Relaxed structures from a DFT study of Hf(NEtMe)4 adsorbed on Si(100)-(2×1), with one H on each dimer atom

They can include metastable forms and reference structures, such as a clean host or a free molecule. Learned potentials proposed many of the starting structures, and made any amorphous part.

A slab (C12H80HfN4Si112), relaxed in r2SCAN+rVV10 with the first 64 atoms held:
209
Lattice="15.3747 0 0 0 15.3747 0 0 0 34" pbc="T T F"
H 1.139 0 5.006
H 2.704 0 5.006
H 4.983 0 5.006
H 6.548 0 5.006
H 8.827 0 5.006
H 10.392 0 5.006
H 12.671 0 5.006
H 14.235 0 5.006
H 1.137 3.844 5
H 2.707 3.844 5
H 4.98 3.844 5
H 6.551 3.844 5
H 8.824 3.844 5
H 10.395 3.844 5
H 12.668 3.844 5
H 14.238 3.844 5
H 1.139 7.687 5.006
H 2.704 7.687 5.006
H 4.983 7.687 5.006
H 6.548 7.687 5.006
H 8.827 7.687 5.006
H 10.392 7.687 5.006
H 12.671 7.687 5.006
H 14.235 7.687 5.006
H 1.137 11.531 5
H 2.707 11.531 5
H 4.98 11.531 5
H 6.551 11.531 5
H 8.824 11.531 5
H 10.395 11.531 5
H 12.668 11.531 5
H 14.238 11.531 5
Si 0 0 5.928
Si 3.844 0 5.928
Si 7.687 0 5.928
Si 11.531 0 5.928
Si 0 3.844 5.928
Si 3.844 3.844 5.928
Si 7.687 3.844 5.928
Si 11.531 3.844 5.928
Si 0 7.687 5.928
Si 3.844 7.687 5.928
Si 7.687 7.687 5.928
Si 11.531 7.687 5.928
Si 0 11.531 5.928
Si 3.844 11.531 5.928
Si 7.687 11.531 5.928
Si 11.531 11.531 5.928
Si 0 1.922 7.287
Si 3.844 1.922 7.287
Si 7.687 1.922 7.287
Si 11.531 1.922 7.287
Si 0 5.766 7.287
Si 3.844 5.766 7.287
Si 7.687 5.766 7.287
Si 11.531 5.766 7.287
Si 0 9.609 7.287
Si 3.844 9.609 7.287
Si 7.687 9.609 7.287
Si 11.531 9.609 7.287
Si 0 13.453 7.287
Si 3.844 13.453 7.287
Si 7.687 13.453 7.287
Si 11.531 13.453 7.287
Si 1.922 1.956 8.644
Si 5.766 1.956 8.646
Si 9.609 1.956 8.645
Si 13.453 1.956 8.644
Si 1.922 5.732 8.645
Si 5.766 5.731 8.647
Si 9.609 5.732 8.645
Si 13.452 5.732 8.644
Si 1.921 9.644 8.642
Si 5.766 9.64 8.645
Si 9.608 9.639 8.644
Si 13.454 9.642 8.643
Si 1.922 13.422 8.644
Si 5.765 13.422 8.645
Si 9.61 13.419 8.642
Si 13.453 13.42 8.643
Si 1.923 0.002 9.919
Si 5.764 0.002 9.921
Si 9.611 -0.001 9.915
Si 13.452 0 9.916
Si 1.919 7.689 9.915
Si 5.767 7.685 9.922
Si 9.606 7.685 9.922
Si 13.453 7.688 9.917
Si 1.923 3.843 10.088
Si 5.768 3.843 10.093
Si 9.606 3.845 10.091
Si 13.45 3.844 10.087
Si 1.92 11.533 10.083
Si 5.763 11.531 10.082
Si 9.611 11.53 10.081
Si 13.456 11.531 10.082
Si 3.842 0.008 11.24
Si 11.531 0.002 11.233
Si -0.001 7.687 11.234
Si 3.84 7.692 11.229
Si 7.686 7.679 11.245
Si 11.532 7.689 11.231
Si 7.691 15.372 11.229
Si 15.373 15.372 11.231
Si 3.845 3.841 11.493
Si 7.689 3.844 11.501
Si 11.528 3.841 11.492
Si 15.373 3.844 11.486
Si 0 11.532 11.487
Si 3.84 11.536 11.482
Si 7.688 11.528 11.477
Si 11.535 11.53 11.479
Si 3.847 1.814 12.747
Si 7.692 1.804 12.727
Si 11.526 1.809 12.736
Si 15.37 1.811 12.72
Si -0.001 5.874 12.729
Si 3.839 5.88 12.719
Si 11.531 5.878 12.724
Si -0.001 9.501 12.727
Si 3.838 9.507 12.72
Si 7.688 9.504 12.722
Si 11.533 9.504 12.722
Si 0.001 13.562 12.729
Si 3.841 13.564 12.726
Si 7.687 13.554 12.716
Si 11.535 13.559 12.718
Si 7.686 5.872 12.757
Si 1.91 1.207 13.948
Si 5.78 1.192 13.949
Si 13.453 1.202 13.947
Si 1.922 6.484 13.946
Si 5.747 6.506 13.946
Si 13.451 6.485 13.946
Si 1.921 8.893 13.946
Si 5.761 8.91 13.938
Si 9.611 8.904 13.942
Si 13.452 8.893 13.945
Si 5.769 14.16 13.938
Si 9.611 14.151 13.935
Si 13.451 14.169 13.945
Si 9.606 1.182 13.953
Si 9.62 6.498 13.953
Si 1.922 14.173 13.951
H 1.868 1.741 15.34
H 13.457 1.737 15.342
H 8.084 3.796 15.302
H 1.928 5.946 15.34
H 13.448 5.95 15.341
H 1.923 9.429 15.34
H 5.759 9.443 15.333
H 9.613 9.442 15.335
H 13.451 9.429 15.339
H 1.923 13.639 15.346
H 5.768 13.608 15.325
H 9.618 13.599 15.322
H 13.448 13.632 15.339
H 5.833 1.703 15.352
H 9.593 1.685 15.358
H 5.687 6.012 15.351
H 9.659 5.988 15.354
H 6.456 3.802 15.994
H 4.034 0.487 16.19
H 3.961 3.085 16.224
C 7.506 4.003 16.222
H 7.607 5.082 16.418
H 7.671 0.09 16.635
H 9.959 3.419 16.698
C 4.258 0.54 17.271
C 3.975 2.917 17.318
N 7.968 3.206 17.333
H 7.399 13.887 17.368
H 8.988 14.668 17.502
C 7.902 14.852 17.518
H 4.927 15.085 17.509
N 4.852 1.806 17.641
H 2.939 2.658 17.587
C 9.362 3.491 17.623
H 3.708 5.024 17.696
H 3.303 0.373 17.793
H 5.383 4.513 17.817
C 4.353 4.208 18.027
H 9.465 4.539 17.957
H 9.957 1.529 18.316
Hf 6.727 2.019 18.466
N 7.489 0.158 18.729
C 9.953 2.562 18.669
H 10.979 2.85 18.901
H 4.25 4.102 19.109
H 7.352 12.811 19.41
H 9.385 2.594 19.605
H 8.98 14.66 19.919
C 7.893 14.854 19.946
H 7.798 4.471 20.096
C 7.158 13.54 20.199
H 6.081 13.711 20.245
N 6.555 2.829 20.318
H 5.025 1.425 20.642
H 7.719 0.157 20.787
C 7.15 4.033 20.863
H 6.363 4.779 21.067
H 7.479 13.097 21.144
C 5.533 2.243 21.167
H 4.761 2.98 21.442
H 8.746 3.069 21.968
H 5.938 1.822 22.096
C 7.961 3.81 22.137
H 8.43 4.741 22.46
H 7.333 3.455 22.956

A slab (C12H80HfN4Si112), relaxed in r2SCAN+rVV10 with the first 64 atoms held:
209
Lattice="15.3747 0 0 0 15.3747 0 0 0 34" pbc="T T F"
H 1.139 0 5.006
H 2.704 0 5.006
H 4.983 0 5.006
H 6.548 0 5.006
H 8.827 0 5.006
H 10.392 0 5.006
H 12.671 0 5.006
H 14.235 0 5.006
H 1.137 3.844 5
H 2.707 3.844 5
H 4.98 3.844 5
H 6.551 3.844 5
H 8.824 3.844 5
H 10.395 3.844 5
H 12.668 3.844 5
H 14.238 3.844 5
H 1.139 7.687 5.006
H 2.704 7.687 5.006
H 4.983 7.687 5.006
H 6.548 7.687 5.006
H 8.827 7.687 5.006
H 10.392 7.687 5.006
H 12.671 7.687 5.006
H 14.235 7.687 5.006
H 1.137 11.531 5
H 2.707 11.531 5
H 4.98 11.531 5
H 6.551 11.531 5
H 8.824 11.531 5
H 10.395 11.531 5
H 12.668 11.531 5
H 14.238 11.531 5
Si 0 0 5.928
Si 3.844 0 5.928
Si 7.687 0 5.928
Si 11.531 0 5.928
Si 0 3.844 5.928
Si 3.844 3.844 5.928
Si 7.687 3.844 5.928
Si 11.531 3.844 5.928
Si 0 7.687 5.928
Si 3.844 7.687 5.928
Si 7.687 7.687 5.928
Si 11.531 7.687 5.928
Si 0 11.531 5.928
Si 3.844 11.531 5.928
Si 7.687 11.531 5.928
Si 11.531 11.531 5.928
Si 0 1.922 7.287
Si 3.844 1.922 7.287
Si 7.687 1.922 7.287
Si 11.531 1.922 7.287
Si 0 5.766 7.287
Si 3.844 5.766 7.287
Si 7.687 5.766 7.287
Si 11.531 5.766 7.287
Si 0 9.609 7.287
Si 3.844 9.609 7.287
Si 7.687 9.609 7.287
Si 11.531 9.609 7.287
Si 0 13.453 7.287
Si 3.844 13.453 7.287
Si 7.687 13.453 7.287
Si 11.531 13.453 7.287
Si 1.921 1.956 8.646
Si 5.765 1.956 8.643
Si 9.609 1.956 8.644
Si 13.454 1.957 8.648
Si 1.921 5.732 8.646
Si 5.765 5.734 8.643
Si 9.61 5.732 8.644
Si 13.454 5.732 8.647
Si 1.921 9.642 8.644
Si 5.766 9.642 8.643
Si 9.608 9.642 8.643
Si 13.453 9.642 8.646
Si 1.921 13.423 8.644
Si 5.766 13.417 8.64
Si 9.609 13.42 8.642
Si 13.453 13.424 8.646
Si 1.917 0.002 9.921
Si 9.608 0 9.915
Si 13.453 0.003 9.925
Si 1.921 7.687 9.919
Si 5.768 7.688 9.917
Si 9.61 7.688 9.917
Si 13.455 7.687 9.922
Si 5.763 15.371 9.909
Si 1.916 3.845 10.092
Si 5.764 3.847 10.083
Si 9.612 3.844 10.088
Si 13.456 3.844 10.095
Si 1.923 11.533 10.082
Si 5.768 11.531 10.082
Si 9.606 11.531 10.081
Si 13.451 11.534 10.084
Si -0.001 0.006 11.247
Si 11.526 0.005 11.236
Si 0.001 7.686 11.241
Si 3.846 7.691 11.23
Si 7.689 7.686 11.235
Si 11.53 7.689 11.234
Si 3.845 15.372 11.226
Si 7.682 15.369 11.223
Si -0.001 3.844 11.508
Si 3.843 3.846 11.485
Si 7.685 3.847 11.482
Si 11.533 3.843 11.495
Si 0.001 11.535 11.481
Si 3.847 11.534 11.48
Si 7.688 11.531 11.486
Si 11.525 11.533 11.481
Si 3.847 1.81 12.716
Si 7.679 1.81 12.706
Si 11.529 1.812 12.739
Si 0.002 5.881 12.749
Si 3.847 5.88 12.723
Si 7.689 5.874 12.73
Si 11.532 5.878 12.73
Si 0.001 9.509 12.722
Si 3.849 9.507 12.72
Si 7.689 9.5 12.727
Si 11.527 9.506 12.723
Si 0 13.558 12.731
Si 3.846 13.561 12.721
Si 7.686 13.563 12.726
Si 11.523 13.562 12.721
Si 15.371 1.811 12.756
Si 1.937 1.192 13.944
Si 5.766 1.205 13.938
Si 9.59 1.21 13.935
Si 1.936 6.51 13.947
Si 5.766 6.486 13.946
Si 13.446 6.506 13.95
Si 1.926 8.913 13.94
Si 5.766 8.894 13.945
Si 9.61 8.893 13.948
Si 13.452 8.91 13.94
Si 1.927 14.161 13.946
Si 5.764 14.172 13.943
Si 9.605 14.177 13.947
Si 13.444 14.155 13.942
Si 13.443 1.185 13.965
Si 9.611 6.484 13.951
H 1.991 1.714 15.34
H 5.769 1.745 15.33
H 9.53 1.76 15.318
H 0.572 4.102 15.304
H 9.613 5.949 15.346
H 1.976 6.003 15.349
H 5.761 5.951 15.34
H 1.928 9.447 15.334
H 5.764 9.431 15.339
H 9.611 9.43 15.341
H 13.451 9.445 15.335
H 1.938 13.627 15.341
H 5.763 13.638 15.338
H 9.607 13.644 15.343
H 13.427 13.6 15.329
H 13.429 1.683 15.37
H 13.419 6.007 15.354
H 11.675 3.279 15.696
H 14.28 3.817 15.817
C 15.318 3.837 16.157
H 0.266 0.15 16.506
H 0.219 2.825 16.464
H 11.464 0.8 16.642
C 11.657 3.568 16.762
H 12.245 4.482 16.867
H 15.204 5.834 16.942
H 13.973 0.01 17.033
H 10.611 3.808 17.005
C 0.126 4.83 17.291
H 15.14 13.234 17.309
C 15.003 0.017 17.402
H 1.198 4.911 17.541
C 11.339 1.341 17.6
H 10.277 1.635 17.631
N 12.175 2.527 17.625
H 1.846 1.401 17.828
C 15.32 14.037 18.028
N 15.167 1.148 18.293
H 0.989 13.971 18.34
N 14.729 4.481 18.471
H 11.016 14.856 18.647
C 1.171 1.365 18.698
H 12.66 0.079 18.802
C 11.611 0.39 18.756
Hf 13.871 2.646 18.779
H 14.691 13.861 18.904
H 14.398 6.48 19.082
H 1.268 2.323 19.223
H 1.545 0.591 19.38
C 14.813 5.535 19.464
H 11.359 0.855 19.711
H 0.48 5.736 19.756
H 11.983 4.1 20.093
H 14.265 5.264 20.368
N 13.329 2.604 20.745
H 14.741 0.257 20.886
C 12.209 3.499 20.983
H 11.289 2.951 21.242
H 0.344 1.54 21.603
C 14.831 0.92 21.749
H 12.418 4.201 21.804
C 13.595 1.783 21.905
H 12.721 1.141 22.12
H 14.987 0.309 22.64
H 13.712 2.428 22.791

A slab (C12H80HfN4Si112), relaxed in r2SCAN+rVV10 with the first 64 atoms held:
209
Lattice="15.3747 0 0 0 15.3747 0 0 0 34" pbc="T T F"
H 1.139 0 5.006
H 2.704 0 5.006
H 4.983 0 5.006
H 6.548 0 5.006
H 8.827 0 5.006
H 10.392 0 5.006
H 12.671 0 5.006
H 14.235 0 5.006
H 1.137 3.844 5
H 2.707 3.844 5
H 4.98 3.844 5
H 6.551 3.844 5
H 8.824 3.844 5
H 10.395 3.844 5
H 12.668 3.844 5
H 14.238 3.844 5
H 1.139 7.687 5.006
H 2.704 7.687 5.006
H 4.983 7.687 5.006
H 6.548 7.687 5.006
H 8.827 7.687 5.006
H 10.392 7.687 5.006
H 12.671 7.687 5.006
H 14.235 7.687 5.006
H 1.137 11.531 5
H 2.707 11.531 5
H 4.98 11.531 5
H 6.551 11.531 5
H 8.824 11.531 5
H 10.395 11.531 5
H 12.668 11.531 5
H 14.238 11.531 5
Si 0 0 5.928
Si 3.844 0 5.928
Si 7.687 0 5.928
Si 11.531 0 5.928
Si 0 3.844 5.928
Si 3.844 3.844 5.928
Si 7.687 3.844 5.928
Si 11.531 3.844 5.928
Si 0 7.687 5.928
Si 3.844 7.687 5.928
Si 7.687 7.687 5.928
Si 11.531 7.687 5.928
Si 0 11.531 5.928
Si 3.844 11.531 5.928
Si 7.687 11.531 5.928
Si 11.531 11.531 5.928
Si 0 1.922 7.287
Si 3.844 1.922 7.287
Si 7.687 1.922 7.287
Si 11.531 1.922 7.287
Si 0 5.766 7.287
Si 3.844 5.766 7.287
Si 7.687 5.766 7.287
Si 11.531 5.766 7.287
Si 0 9.609 7.287
Si 3.844 9.609 7.287
Si 7.687 9.609 7.287
Si 11.531 9.609 7.287
Si 0 13.453 7.287
Si 3.844 13.453 7.287
Si 7.687 13.453 7.287
Si 11.531 13.453 7.287
Si 1.923 1.953 8.642
Si 5.766 1.955 8.643
Si 9.609 1.954 8.643
Si 13.452 1.953 8.643
Si 1.923 5.733 8.641
Si 5.766 5.734 8.642
Si 9.61 5.736 8.644
Si 13.452 5.737 8.644
Si 1.923 9.643 8.644
Si 5.766 9.643 8.645
Si 9.609 9.644 8.646
Si 13.453 9.645 8.647
Si 1.922 13.418 8.645
Si 5.766 13.419 8.645
Si 9.61 13.418 8.647
Si 13.452 13.418 8.647
Si 1.922 -0.001 9.917
Si 5.765 0 9.916
Si 9.609 0 9.918
Si 1.926 7.687 9.914
Si 5.767 7.687 9.918
Si 9.612 7.691 9.921
Si 13.452 7.691 9.922
Si 13.451 15.373 9.92
Si 1.926 3.842 10.078
Si 5.766 3.845 10.08
Si 9.607 3.844 10.08
Si 13.452 3.845 10.078
Si 1.921 11.531 10.089
Si 5.766 11.531 10.09
Si 9.614 11.53 10.094
Si 13.452 11.531 10.096
Si 3.844 0 11.232
Si 7.686 0.001 11.232
Si 11.529 -0.001 11.237
Si 0.006 7.688 11.228
Si 3.846 7.686 11.233
Si 7.688 7.686 11.233
Si 11.531 7.698 11.243
Si 0 15.373 11.234
Si 0.003 3.842 11.471
Si 3.847 3.844 11.48
Si 7.686 3.846 11.482
Si 11.529 3.846 11.476
Si 0.002 11.529 11.497
Si 3.843 11.53 11.492
Si 7.689 11.531 11.492
Si 11.532 11.528 11.507
Si 0.001 1.82 12.716
Si 3.847 1.817 12.721
Si 7.684 1.818 12.721
Si 11.53 1.821 12.72
Si 0.005 5.867 12.709
Si 3.847 5.871 12.723
Si 7.688 5.872 12.726
Si 11.528 5.872 12.717
Si 0.006 9.492 12.731
Si 3.846 9.496 12.73
Si 7.69 9.496 12.728
Si 0.001 13.564 12.735
Si 3.843 13.565 12.729
Si 7.685 13.566 12.728
Si 11.527 13.567 12.741
Si 11.538 9.497 12.76
Si 1.922 1.221 13.937
Si 5.765 1.208 13.945
Si 9.607 1.222 13.94
Si 13.454 1.223 13.938
Si 1.921 6.466 13.938
Si 5.767 6.48 13.946
Si 9.611 6.472 13.948
Si 13.458 6.456 13.929
Si 1.927 8.87 13.945
Si 5.768 8.888 13.948
Si 1.924 14.191 13.944
Si 5.764 14.175 13.948
Si 9.6 14.193 13.95
Si 13.454 14.193 13.944
Si 9.602 8.878 13.959
Si 13.473 8.867 13.959
H 5.765 1.747 15.338
H 1.921 1.756 15.331
H 9.606 1.758 15.334
H 13.456 1.757 15.332
H 1.915 5.931 15.333
H 5.766 5.943 15.339
H 9.611 5.931 15.34
H 13.456 5.866 15.299
H 5.767 9.422 15.343
H 5.765 13.641 15.343
H 1.936 13.689 15.347
H 13.462 13.688 15.346
H 1.938 9.37 15.35
H 9.559 9.393 15.358
H 13.523 9.39 15.356
H 9.579 13.684 15.353
H 10.94 11.768 15.492
H 0.063 12.159 16.001
H 11.697 10.357 16.219
H 11.983 7.789 16.333
H 0.139 10.46 16.438
C 11.496 11.421 16.365
H 12.454 11.947 16.384
H 2.403 11.46 16.49
H 14.593 7.596 16.655
C 0.261 11.471 16.843
C 1.704 11.656 17.307
C 11.97 7.941 17.427
H 14.359 13.737 17.506
H 9.734 11.144 17.566
C 10.708 11.658 17.641
C 14.336 7.668 17.727
H 11.107 8.568 17.661
H 1.886 12.674 17.655
H 10.473 12.732 17.733
H 11.801 6.951 17.877
N 13.193 8.544 17.916
N 14.651 11.668 17.886
H 14.074 6.644 18.036
H 1.934 10.972 18.128
H 0.484 9.14 18.235
H 1.039 7.475 18.282
C 14.552 13.045 18.34
C 0.188 8.121 18.503
Hf 13.313 10.411 18.775
N 11.419 11.193 18.818
H 0.08 13.394 18.859
H 13.718 13.154 19.047
H 0.005 8.098 19.579
H 9.674 10.877 19.977
C 10.635 11.414 20.018
H 10.401 12.48 20.161
N 13.875 10.241 20.719
H 0.078 11.587 20.675
H 12.584 8.598 20.915
H 11.176 11.072 20.902
C 14.921 10.974 21.409
C 13.281 9.188 21.519
H 0.288 10.266 21.817
H 14.045 8.495 21.906
H 13.693 12.596 22.145
H 12.716 9.569 22.38
C 14.413 11.872 22.535
H 15.239 12.419 22.994
H 13.922 11.296 23.321

A slab (C12H80HfN4Si112), relaxed in r2SCAN+rVV10 with the first 64 atoms held:
209
Lattice="15.3747 0 0 0 15.3747 0 0 0 34" pbc="T T F"
H 1.139 0 5.006
H 2.704 0 5.006
H 4.983 0 5.006
H 6.548 0 5.006
H 8.827 0 5.006
H 10.392 0 5.006
H 12.671 0 5.006
H 14.235 0 5.006
H 1.137 3.844 5
H 2.707 3.844 5
H 4.98 3.844 5
H 6.551 3.844 5
H 8.824 3.844 5
H 10.395 3.844 5
H 12.668 3.844 5
H 14.238 3.844 5
H 1.139 7.687 5.006
H 2.704 7.687 5.006
H 4.983 7.687 5.006
H 6.548 7.687 5.006
H 8.827 7.687 5.006
H 10.392 7.687 5.006
H 12.671 7.687 5.006
H 14.235 7.687 5.006
H 1.137 11.531 5
H 2.707 11.531 5
H 4.98 11.531 5
H 6.551 11.531 5
H 8.824 11.531 5
H 10.395 11.531 5
H 12.668 11.531 5
H 14.238 11.531 5
Si 0 0 5.928
Si 3.844 0 5.928
Si 7.687 0 5.928
Si 11.531 0 5.928
Si 0 3.844 5.928
Si 3.844 3.844 5.928
Si 7.687 3.844 5.928
Si 11.531 3.844 5.928
Si 0 7.687 5.928
Si 3.844 7.687 5.928
Si 7.687 7.687 5.928
Si 11.531 7.687 5.928
Si 0 11.531 5.928
Si 3.844 11.531 5.928
Si 7.687 11.531 5.928
Si 11.531 11.531 5.928
Si 0 1.922 7.287
Si 3.844 1.922 7.287
Si 7.687 1.922 7.287
Si 11.531 1.922 7.287
Si 0 5.766 7.287
Si 3.844 5.766 7.287
Si 7.687 5.766 7.287
Si 11.531 5.766 7.287
Si 0 9.609 7.287
Si 3.844 9.609 7.287
Si 7.687 9.609 7.287
Si 11.531 9.609 7.287
Si 0 13.453 7.287
Si 3.844 13.453 7.287
Si 7.687 13.453 7.287
Si 11.531 13.453 7.287
Si 1.922 1.957 8.643
Si 5.765 1.957 8.644
Si 9.61 1.956 8.647
Si 13.452 1.955 8.646
Si 1.922 5.733 8.643
Si 5.767 5.731 8.646
Si 9.609 5.73 8.647
Si 13.452 5.731 8.646
Si 1.923 9.641 8.642
Si 5.765 9.64 8.644
Si 9.609 9.641 8.644
Si 13.453 9.64 8.643
Si 1.922 13.419 8.64
Si 5.766 13.421 8.644
Si 9.608 13.424 8.645
Si 13.453 13.421 8.643
Si 1.92 -0.001 9.911
Si 5.765 0.003 9.916
Si 9.609 0.003 9.924
Si 13.45 0 9.919
Si 1.925 7.687 9.916
Si 5.767 7.686 9.921
Si 9.609 7.686 9.919
Si 13.452 7.686 9.919
Si 1.919 3.845 10.086
Si 5.769 3.843 10.091
Si 9.612 3.843 10.095
Si 13.45 3.843 10.092
Si 1.927 11.531 10.079
Si 5.763 11.529 10.082
Si 9.605 11.533 10.08
Si 13.454 11.531 10.08
Si 0.001 0.001 11.229
Si 7.683 0.011 11.236
Si 11.532 0 11.241
Si 0.004 7.69 11.23
Si 3.845 7.686 11.236
Si 7.689 7.685 11.239
Si 11.53 7.685 11.236
Si 3.839 15.37 11.225
Si 3.842 3.846 11.485
Si 7.691 3.841 11.501
Si 11.532 3.84 11.505
Si 15.372 3.845 11.491
Si 0.006 11.533 11.473
Si 3.844 11.53 11.486
Si 7.682 11.53 11.481
Si 11.528 11.532 11.474
Si -0.001 1.809 12.728
Si 3.836 1.809 12.71
Si 11.53 1.804 12.748
Si 0.002 5.881 12.727
Si 3.845 5.874 12.732
Si 7.691 5.875 12.737
Si 11.533 5.878 12.741
Si 0.008 9.509 12.716
Si 3.845 9.5 12.727
Si 7.686 9.503 12.727
Si 11.527 9.508 12.715
Si 0.005 13.558 12.713
Si 3.843 13.562 12.726
Si 7.677 13.563 12.712
Si 11.529 13.552 12.724
Si 7.691 1.812 12.751
Si 1.923 1.202 13.943
Si 5.747 1.208 13.94
Si 13.46 1.176 13.95
Si 1.922 6.487 13.949
Si 13.459 6.522 13.935
Si 1.922 8.895 13.945
Si 5.766 8.892 13.949
Si 9.611 8.903 13.945
Si 13.454 8.922 13.927
Si 9.597 14.149 13.931
Si 13.459 14.145 13.938
Si 1.92 14.169 13.942
Si 5.764 14.174 13.946
Si 9.612 1.184 13.972
Si 5.767 6.483 13.953
Si 9.611 6.496 13.955
H 1.928 1.739 15.336
H 5.686 1.754 15.324
H 5.765 5.949 15.348
H 1.917 5.953 15.344
H 13.478 6.05 15.345
H 1.919 9.434 15.338
H 5.766 9.43 15.342
H 9.615 9.443 15.338
H 13.454 9.452 15.323
H 1.916 13.632 15.336
H 5.768 13.637 15.34
H 9.561 13.566 15.303
H 13.48 13.597 15.326
H 9.645 1.688 15.379
H 13.486 1.674 15.355
H 9.612 5.979 15.355
H 7.866 3.157 15.706
H 11.742 4.694 16.118
H 14.118 3.917 16.22
H 11.851 2.958 16.369
H 11.828 15.149 16.428
H 7.561 0.739 16.647
C 7.972 3.472 16.759
H 8.672 4.308 16.782
C 12.04 3.926 16.852
H 10.137 15.135 16.899
H 6.984 3.837 17.079
C 13.536 4.048 17.135
H 11.077 12.882 17.123
C 11.152 15.037 17.297
H 13.787 5.028 17.545
C 7.52 1.276 17.614
N 8.44 2.397 17.608
H 6.485 1.643 17.701
H 13.851 3.287 17.851
H 10.881 6.108 17.891
C 11.33 13.635 17.872
H 13.484 0.748 18.022
N 11.195 4.025 18.032
N 11.372 0.739 18.238
H 12.361 13.456 18.181
C 11.181 5.345 18.626
C 7.79 0.299 18.749
Hf 10.208 2.363 18.654
H 10.684 13.49 18.741
H 7.111 14.821 18.691
H 8.809 15.27 18.713
C 12.708 0.764 18.804
H 12.157 5.646 19.029
H 12.858 1.684 19.384
H 10.468 5.38 19.453
H 12.903 15.301 19.486
H 7.655 0.782 19.719
H 8.189 3.798 20.278
N 9.853 2.577 20.649
C 8.765 3.409 21.123
H 11.221 1.142 21.272
C 10.572 1.904 21.716
H 9.108 4.275 21.706
H 8.069 2.841 21.761
H 12.16 3.352 21.971
H 9.859 1.361 22.359
C 11.42 2.832 22.583
H 10.809 3.583 23.085
H 11.944 2.264 23.355
